Relaxed structures from a DFT study of the fcc Ir(111) / 6.9 Cl atoms per nm² / fcc Ir(111) junction

They can include metastable forms and reference structures, such as a clean host or a free molecule. Learned potentials proposed many of the starting structures, and made any amorphous part.

One of the parted halves (Cl3Ir48), relaxed in r2SCAN with the first 18 atoms held:
51
Lattice="8.1564 0 0 -4.0782 7.0637 0 0 0 36" pbc="T T F"
Ir 1.354 0.78 26.604
Ir 4.073 0.78 26.604
Ir 6.792 0.78 26.604
Ir -0.005 3.134 26.604
Ir 2.714 3.134 26.604
Ir 5.433 3.134 26.604
Ir -1.364 5.489 26.604
Ir 1.354 5.489 26.604
Ir 4.073 5.489 26.604
Ir 1.354 2.349 28.824
Ir 4.073 2.349 28.824
Ir 6.792 2.349 28.824
Ir -0.005 4.704 28.824
Ir 2.714 4.704 28.824
Ir 5.433 4.704 28.824
Ir -1.364 7.058 28.824
Ir 1.354 7.058 28.824
Ir 4.073 7.058 28.824
Cl 0.676 2.452 16.02
Cl 1.259 6.056 16.262
Cl 5.541 3.839 17.51
Ir 0.082 1.369 17.855
Ir -2.889 6.139 17.937
Ir 2.729 6.348 17.881
Ir 1.44 0.811 19.932
Ir 6.748 0.834 19.942
Ir 5.43 3.178 19.931
Ir 4.082 0.787 20.013
Ir 0.011 3.139 19.968
Ir 2.707 3.141 20.019
Ir -1.325 5.514 19.994
Ir 1.325 5.479 19.97
Ir 3.999 5.462 20.019
Ir 6.785 2.348 22.143
Ir 4.092 2.362 22.149
Ir 8.15 0.007 22.192
Ir 1.361 2.346 22.194
Ir -2.72 4.712 22.191
Ir -0.006 4.689 22.177
Ir 2.713 4.713 22.183
Ir -1.366 7.061 22.172
Ir 1.355 7.058 22.194
Ir -0.004 1.574 24.386
Ir 2.714 1.561 24.384
Ir 5.432 1.57 24.387
Ir -1.363 3.924 24.42
Ir 1.344 3.917 24.433
Ir 4.066 3.917 24.389
Ir -2.718 6.277 24.382
Ir -0.001 6.267 24.422
Ir 2.707 6.273 24.389

One of the parted halves (Cl3Ir48), relaxed in r2SCAN with the first 18 atoms held:
51
Lattice="8.1564 0 0 -4.0782 7.0637 0 0 0 36" pbc="T T F"
Ir 0 1.57 6.5
Ir 2.719 1.57 6.5
Ir 5.438 1.57 6.5
Ir -1.359 3.924 6.5
Ir 1.359 3.924 6.5
Ir 4.078 3.924 6.5
Ir -2.719 6.279 6.5
Ir 0 6.279 6.5
Ir 2.719 6.279 6.5
Ir 1.359 0.785 8.72
Ir 4.078 0.785 8.72
Ir 6.797 0.785 8.72
Ir 0 3.139 8.72
Ir 2.719 3.139 8.72
Ir 5.438 3.139 8.72
Ir -1.359 5.494 8.72
Ir 1.359 5.494 8.72
Ir 4.078 5.494 8.72
Ir 2.72 0.003 10.924
Ir 5.434 0.004 10.924
Ir 8.155 0 10.946
Ir 1.363 2.355 10.924
Ir 4.078 2.354 10.894
Ir 6.791 2.354 10.925
Ir -0.001 4.709 10.928
Ir 2.721 4.704 10.923
Ir 5.434 4.705 10.924
Ir 2.713 1.567 13.125
Ir 5.44 1.568 13.126
Ir -1.347 3.931 13.148
Ir 1.345 3.931 13.149
Ir 4.077 3.928 13.125
Ir -0.001 6.264 13.15
Ir 0 1.577 13.164
Ir -2.713 6.276 13.161
Ir 2.71 6.274 13.164
Ir 1.411 0.811 15.322
Ir 4.076 0.813 15.306
Ir 6.74 0.813 15.321
Ir 2.738 3.127 15.306
Ir 5.414 3.126 15.307
Ir 4.079 5.435 15.323
Ir -0.003 3.183 15.419
Ir -1.33 5.474 15.414
Ir 1.319 5.471 15.421
Ir -0.006 1.484 17.379
Ir -2.819 6.335 17.391
Ir 2.782 6.32 17.38
Cl -0.032 2.49 19.34
Cl -1.918 5.814 19.334
Cl 1.908 5.846 19.348

One of the parted halves (ClIr45), relaxed in r2SCAN with the first 18 atoms held:
46
Lattice="8.1564 0 0 -4.0782 7.0637 0 0 0 36" pbc="T T F"
Ir 1.354 0.78 26.604
Ir 4.073 0.78 26.604
Ir 6.792 0.78 26.604
Ir -0.005 3.134 26.604
Ir 2.714 3.134 26.604
Ir 5.433 3.134 26.604
Ir -1.364 5.489 26.604
Ir 1.354 5.489 26.604
Ir 4.073 5.489 26.604
Ir 1.354 2.349 28.824
Ir 4.073 2.349 28.824
Ir 6.792 2.349 28.824
Ir -0.005 4.704 28.824
Ir 2.714 4.704 28.824
Ir 5.433 4.704 28.824
Ir -1.364 7.058 28.824
Ir 1.354 7.058 28.824
Ir 4.073 7.058 28.824
Cl 2.707 6.276 18.097
Ir 1.382 0.802 20.017
Ir 4.048 0.803 20.018
Ir 6.792 0.839 19.987
Ir -0.003 3.138 20.01
Ir 2.715 3.11 20.019
Ir 5.433 3.141 20.01
Ir -1.366 5.499 20.01
Ir 1.312 5.471 19.988
Ir 4.119 5.468 19.987
Ir 2.712 0 22.188
Ir 6.79 2.334 22.153
Ir 1.353 2.354 22.188
Ir 4.07 2.353 22.19
Ir 0.011 4.719 22.152
Ir 2.713 4.712 22.189
Ir 5.413 4.718 22.153
Ir 1.356 7.061 22.189
Ir 4.068 7.061 22.189
Ir -0.009 1.572 24.392
Ir 2.711 1.566 24.401
Ir 5.434 1.573 24.393
Ir -1.366 3.921 24.42
Ir 1.346 3.921 24.392
Ir 4.078 3.921 24.393
Ir -2.723 6.271 24.392
Ir -0.011 6.271 24.392
Ir 2.713 6.276 24.401

One of the parted halves (Cl2Ir47), relaxed in r2SCAN with the first 18 atoms held:
49
Lattice="8.1564 0 0 -4.0782 7.0637 0 0 0 36" pbc="T T F"
Ir 0 1.57 6.5
Ir 2.719 1.57 6.5
Ir 5.438 1.57 6.5
Ir -1.359 3.924 6.5
Ir 1.359 3.924 6.5
Ir 4.078 3.924 6.5
Ir -2.719 6.279 6.5
Ir 0 6.279 6.5
Ir 2.719 6.279 6.5
Ir 1.359 0.785 8.72
Ir 4.078 0.785 8.72
Ir 6.797 0.785 8.72
Ir 0 3.139 8.72
Ir 2.719 3.139 8.72
Ir 5.438 3.139 8.72
Ir -1.359 5.494 8.72
Ir 1.359 5.494 8.72
Ir 4.078 5.494 8.72
Ir 0 0.006 10.941
Ir 2.722 0.002 10.932
Ir 5.436 0.002 10.932
Ir 4.078 2.348 10.895
Ir 1.366 2.356 10.919
Ir 6.789 2.356 10.919
Ir -2.717 4.707 10.93
Ir 0 4.707 10.927
Ir 2.717 4.706 10.931
Ir 2.71 1.556 13.139
Ir 5.446 1.558 13.139
Ir -1.363 3.929 13.137
Ir 1.362 3.931 13.138
Ir 4.078 3.907 13.112
Ir -2.722 6.274 13.137
Ir 2.722 6.273 13.138
Ir 0 1.559 13.174
Ir -0.001 6.255 13.183
Ir 4.076 0.79 15.312
Ir 2.736 3.122 15.3
Ir 5.42 3.123 15.298
Ir -0.003 3.171 15.306
Ir 4.074 5.418 15.331
Ir 1.365 0.885 15.375
Ir 6.788 0.883 15.376
Ir -1.344 5.486 15.392
Ir 1.343 5.488 15.392
Ir -2.854 6.474 17.335
Ir 2.853 6.474 17.338
Cl -1.839 6.73 19.27
Cl 1.84 6.737 19.273

One of the parted halves (Cl2Ir46), relaxed in r2SCAN with the first 18 atoms held:
48
Lattice="8.1564 0 0 -4.0782 7.0637 0 0 0 36" pbc="T T F"
Ir 1.354 0.78 26.604
Ir 4.073 0.78 26.604
Ir 6.792 0.78 26.604
Ir -0.005 3.134 26.604
Ir 2.714 3.134 26.604
Ir 5.433 3.134 26.604
Ir -1.364 5.489 26.604
Ir 1.354 5.489 26.604
Ir 4.073 5.489 26.604
Ir 1.354 2.349 28.824
Ir 4.073 2.349 28.824
Ir 6.792 2.349 28.824
Ir -0.005 4.704 28.824
Ir 2.714 4.704 28.824
Ir 5.433 4.704 28.824
Ir -1.364 7.058 28.824
Ir 1.354 7.058 28.824
Ir 4.073 7.058 28.824
Cl 4.057 6.685 16.001
Cl 0.004 2.876 17.601
Ir -0.006 0.029 18.167
Ir -0.001 3.144 19.928
Ir 4.077 5.379 19.929
Ir 1.457 0.823 19.976
Ir 4.076 0.752 20.012
Ir 6.696 0.828 19.978
Ir 2.725 3.145 20.014
Ir 5.432 3.148 20.017
Ir -1.357 5.493 20.023
Ir 1.355 5.494 20.022
Ir -1.35 2.349 22.156
Ir 1.345 2.346 22.154
Ir 4.076 2.35 22.199
Ir -0.002 4.694 22.167
Ir 2.725 4.711 22.177
Ir 5.426 4.709 22.18
Ir -1.371 7.06 22.18
Ir 1.366 7.058 22.181
Ir 4.074 7.06 22.2
Ir -0.003 1.569 24.39
Ir 2.719 1.564 24.394
Ir 5.429 1.563 24.393
Ir -1.356 3.922 24.405
Ir 1.347 3.921 24.404
Ir 4.075 3.916 24.399
Ir -2.716 6.269 24.391
Ir -0.004 6.276 24.418
Ir 2.709 6.269 24.391

One of the parted halves (Cl3Ir48, net moment 2.3 μB), relaxed in r2SCAN with the first 18 atoms held:
51
Lattice="8.1564 0 0 -4.0782 7.0637 0 0 0 36" pbc="T T F"
Ir 0 1.57 6.5
Ir 2.719 1.57 6.5
Ir 5.438 1.57 6.5
Ir -1.359 3.924 6.5
Ir 1.359 3.924 6.5
Ir 4.078 3.924 6.5
Ir -2.719 6.279 6.5
Ir 0 6.279 6.5
Ir 2.719 6.279 6.5
Ir 1.359 0.785 8.72
Ir 4.078 0.785 8.72
Ir 6.797 0.785 8.72
Ir 0 3.139 8.72
Ir 2.719 3.139 8.72
Ir 5.438 3.139 8.72
Ir -1.359 5.494 8.72
Ir 1.359 5.494 8.72
Ir 4.078 5.494 8.72
Ir 2.72 0.003 10.924
Ir 5.434 0.004 10.923
Ir 1.362 2.354 10.924
Ir 4.077 2.354 10.894
Ir 6.79 2.354 10.924
Ir -0.002 4.708 10.928
Ir 2.72 4.704 10.923
Ir 5.433 4.704 10.924
Ir 4.076 7.063 10.944
Ir 2.712 1.566 13.128
Ir 5.438 1.567 13.127
Ir -1.352 3.929 13.148
Ir 1.346 3.929 13.15
Ir 4.076 3.927 13.127
Ir -0.003 6.265 13.15
Ir -0.002 1.572 13.163
Ir -2.718 6.276 13.164
Ir 2.712 6.275 13.163
Ir 1.407 0.814 15.335
Ir 4.074 0.809 15.306
Ir 6.74 0.81 15.335
Ir 2.738 3.125 15.306
Ir 5.414 3.126 15.306
Ir 4.071 5.432 15.335
Ir -0.005 3.175 15.394
Ir -1.331 5.472 15.395
Ir 1.324 5.474 15.394
Ir -0.006 1.488 17.389
Ir -2.788 6.316 17.388
Ir 2.783 6.314 17.393
Cl 0.004 2.445 19.375
Cl -1.962 5.846 19.376
Cl 1.968 5.818 19.379
